Relaxed structures from a DFT study of an O vacancy near the interface of amorphous HfO2 on amorphous InGa3Zn2O8

They can include metastable forms and reference structures, such as a clean host or a free molecule. Learned potentials proposed many of the starting structures, and made any amorphous part.

A reaction's end (Ga30H2Hf40In10O159Zn20, charge +2), relaxed in HSE06:
261
Lattice="11 0 0 0 11 0 0 0 25.96" pbc="T T T"
Ga 0.928 4.89 0.136
O 6.298 8.445 0.158
O 0.727 1.441 0.526
O 4.389 0.005 0.623
Ga 1.776 9.327 0.611
O 4.525 5.786 0.766
O 0.38 8.142 0.855
O 3.448 8.479 0.898
O 7.984 10.555 0.904
Zn 4.781 1.922 0.958
O 10.212 5.891 1.019
In 10.025 2.653 1.389
O 1.812 5.548 1.642
O 7.206 5.757 1.69
Zn 7.245 0.943 1.888
Zn 6.961 7.739 1.855
In 9.768 9.89 1.859
O 1.025 10.385 1.971
O 6.285 2.609 2.129
Ga 4.524 9.774 2.061
Ga 1.516 1.285 2.237
O 3.241 2.049 2.227
Zn 5.72 4.563 2.182
Ga 0.512 6.796 2.256
O 8.826 8 2.342
O 9.373 1.008 2.514
In 3.47 6.775 2.452
O 0.72 3.096 2.591
Ga 8.904 5.63 2.576
O 8.924 3.777 2.694
Zn 2.661 3.853 2.809
O 5.219 8.081 2.882
O 5.841 10.991 3.007
O 1.74 7.891 3.084
O 4.246 4.947 3.403
O 3.357 10.209 3.418
O 10.59 5.894 3.598
Zn 7.628 2.844 3.749
Ga 1.536 9.673 3.738
Zn 4.109 1.003 3.756
O 10.246 9.707 3.98
O 1.205 0.755 4.109
Ga 0.223 4.204 4.055
O 8.131 6.132 4.266
In 9.013 8.025 4.511
In 10.116 0.835 4.565
O 1.949 4.421 4.647
Ga 6.75 10.65 4.556
Ga 5.402 7.896 4.754
O 7.057 8.892 4.776
O 3.488 6.984 4.873
O 8.025 1.006 4.957
O 10.277 3.019 5.09
O 6.556 3.636 5.061
Ga 3.54 5.153 5.226
O 3.685 1.998 5.279
Ga 7.215 5.237 5.559
O 1.607 9.309 5.571
O 5.855 6.434 5.735
O 5.855 0.296 6.003
In 1.929 1.27 6.065
Zn 5.065 2.93 6.204
Ga 2.769 8.069 6.165
O 9.749 7.915 6.438
O 4.575 8.725 6.373
O 10.832 0.349 6.568
Zn 0.024 9.332 6.705
Ga 7.468 1.132 6.815
Ga 10.452 3.415 6.876
O 4.098 4.56 6.875
Ga 4.754 10.402 7.154
O 7.974 5.202 7.254
O 10.561 5.17 7.308
O 3.031 0.011 7.398
O 1.063 2.653 7.35
Zn 5.683 7.247 7.444
O 9.094 2.328 7.601
O 6.34 2.366 7.579
Ga 9.138 6.642 7.625
O 2.055 7.455 7.725
O 8.339 10.764 7.768
Ga 9.941 0.64 8.225
O 7.436 7.667 8.209
Zn 0.94 5.918 8.309
O 5.826 10.44 8.614
In 7.697 3.646 8.699
O 0.409 9.844 8.666
Ga 4.217 4.692 8.81
Ga 7.469 9.426 8.85
O 4.563 6.684 8.909
Ga 2.21 10.358 8.924
Zn 1.801 2.677 9.052
Zn 5.498 1.57 9.201
O 3.795 2.886 9.158
O 10.214 6.926 9.216
Ga 2.875 7.415 9.461
O 6.023 4.661 9.578
O 2.397 5.479 9.607
O 3.487 9.204 9.567
O 1.973 0.796 9.992
O 9.926 1.011 10.047
Ga 10.733 8.715 10.021
O 7.197 2.088 10.101
O 8.955 9.352 10.118
In 6.329 6.653 10.221
O 8.874 4.185 10.449
O 6.431 8.835 10.465
O 1.364 7.86 10.593
Ga 9.57 5.889 10.682
Ga 4.885 9.899 10.685
O 4.864 0.715 10.783
O 1.129 3.168 10.775
Ga 8.319 0.953 11.008
Zn 0.505 0.469 11.158
In 3.357 2.004 11.208
O 8.163 6.884 11.164
Ga 1.861 4.822 11.421
Zn 7.28 3.492 11.602
O 3.554 4.024 11.692
O 10.987 5.347 11.69
Ga 7.955 8.831 11.664
O 0.101 9.611 11.836
O 5.101 6.667 11.893
In 10.306 3.149 12.029
O 7.683 10.705 12.189
O 4.523 9.368 12.383
O 8.405 2.102 12.5
Ga 4.754 5.046 12.538
Ga 1.156 8.046 12.484
O 2.117 6.332 12.81
O 2.862 0.967 12.929
O 0.038 1.303 12.854
O 6.239 4.1 13.018
Zn 5.704 8.068 13.19
O 1.302 3.762 13.335
O 7.602 8.271 13.348
O 10.609 7.432 13.404
Zn 10.396 10.404 13.457
Zn 3.448 10.216 13.617
O 9.718 4.204 13.794
Hf 0.248 5.541 13.861
O 2.129 8.61 14.049
Hf 7.435 0.792 14.075
Hf 1.63 1.996 14.077
O 4.287 5.224 14.372
Zn 8.944 7.516 14.493
O 5.769 2.005 14.719
Hf 3.19 6.913 14.691
O 8.919 10.66 14.713
O 4.933 7.916 14.968
Hf 5.687 3.983 15.073
O 0.476 10.663 15.076
O 8.529 2.117 15.319
O 1.665 5.68 15.349
O 6.126 10.589 15.271
O 3.122 2.498 15.471
O 3.276 10.586 15.517
O 7.282 5.022 15.643
O 10.075 5.939 15.61
O 0.525 2.063 15.771
Hf 9.111 4.09 15.774
Hf 9.967 0.801 16.086
Hf 4.612 0.951 16.077
O 7.98 7.898 16.117
Hf 1.586 9.415 16.147
Hf 6.178 8.812 16.41
O 2.74 7.646 16.598
O 0.018 8.069 16.727
O 10.964 4.058 16.989
Hf 1.861 2.955 17.125
O 5.4 3.912 17.087
Hf 0.683 6.161 17.057
O 10.063 10.34 17.5
O 5.903 1.135 17.615
O 5.524 7.105 17.554
O 8.47 4.207 17.713
Hf 9.138 8.444 17.717
Hf 6.858 5.518 17.831
O 3.47 1.805 17.857
O 9.547 1.783 17.87
O 4.941 9.622 17.932
O 7.47 9.626 17.913
O 2.119 10.08 17.898
O 2.172 4.775 18.001
Hf 3.725 7.984 18.423
O 1.04 1.814 18.593
O 8.267 6.774 18.645
Hf 5.23 2.754 18.806
Hf 10.112 3.583 18.853
O 10.797 5.688 18.899
O 1.696 7.437 18.98
Hf 10.037 0.369 19.241
Hf 6.366 10.853 19.179
Hf 2.599 0.478 19.288
O 6.18 4.589 19.514
O 10.159 8.359 19.522
O 3.867 6.332 19.639
O 6.877 1.981 19.766
Hf 1.795 5.548 19.907
O 4.544 0.895 20
O 3.255 9.325 20.09
O 0.74 10.721 20.149
O 8.334 10.724 20.09
O 8.901 4.483 20.222
O 4.092 3.417 20.398
O 0.713 3.865 20.39
Hf 9.495 6.459 20.403
O 9.825 2.033 20.451
Hf 1 8.71 20.457
O 6.109 9.701 20.93
Hf 7.561 3.295 21.107
O 2.256 1.539 21.169
Hf 4.706 5.272 21.191
O 0.435 6.769 21.261
O 8.026 7.598 21.263
Hf 0.47 2.271 21.565
Hf 8.068 9.542 21.731
O 2.662 5.589 21.754
Hf 4.087 1.958 21.942
Hf 4.358 9.018 21.863
O 10.225 9.39 21.889
O 6.592 4.848 22.028
O 5.254 7.134 22.01
O 2.275 8.449 22.179
O 6.117 2.172 22.372
O 9.152 5.668 22.437
O 4.224 10.943 22.564
O 8.572 2.865 22.86
O 4.181 3.925 22.895
Hf 7.242 6.588 22.893
Hf 1.625 6.771 23.058
O 0.378 3.426 23.197
O 0.341 0.899 23.319
O 7.157 8.576 23.441
O 8.595 10.698 23.405
Hf 10.586 10.067 23.665
Hf 9.593 4.346 23.887
O 3.1 1.677 24.025
O 0.343 8.178 23.991
O 4.348 8.939 24.057
Hf 6.914 2.261 24.152
O 3.114 6.393 24.426
O 0.315 5.778 24.523
O 5.811 5.942 24.5
Hf 3.833 10.837 24.584
O 6.272 0.447 24.718
Hf 1.24 2.158 24.705
Hf 4.103 4.513 24.741
O 8.502 6.33 24.706
Hf 7.443 9.829 25.023
O 1.927 10.294 25.029
H 9.257 1.492 25.157
O 8.052 3.669 25.156
O 9.466 9.256 25.323
O 5.376 3.031 25.351
O 2.331 3.819 25.443
Hf 10.145 7.308 25.377
Hf 4.668 7.443 25.373
O 10.67 3.537 25.613
H 8.968 1.015 25.665
Zn 7.204 5.282 25.799
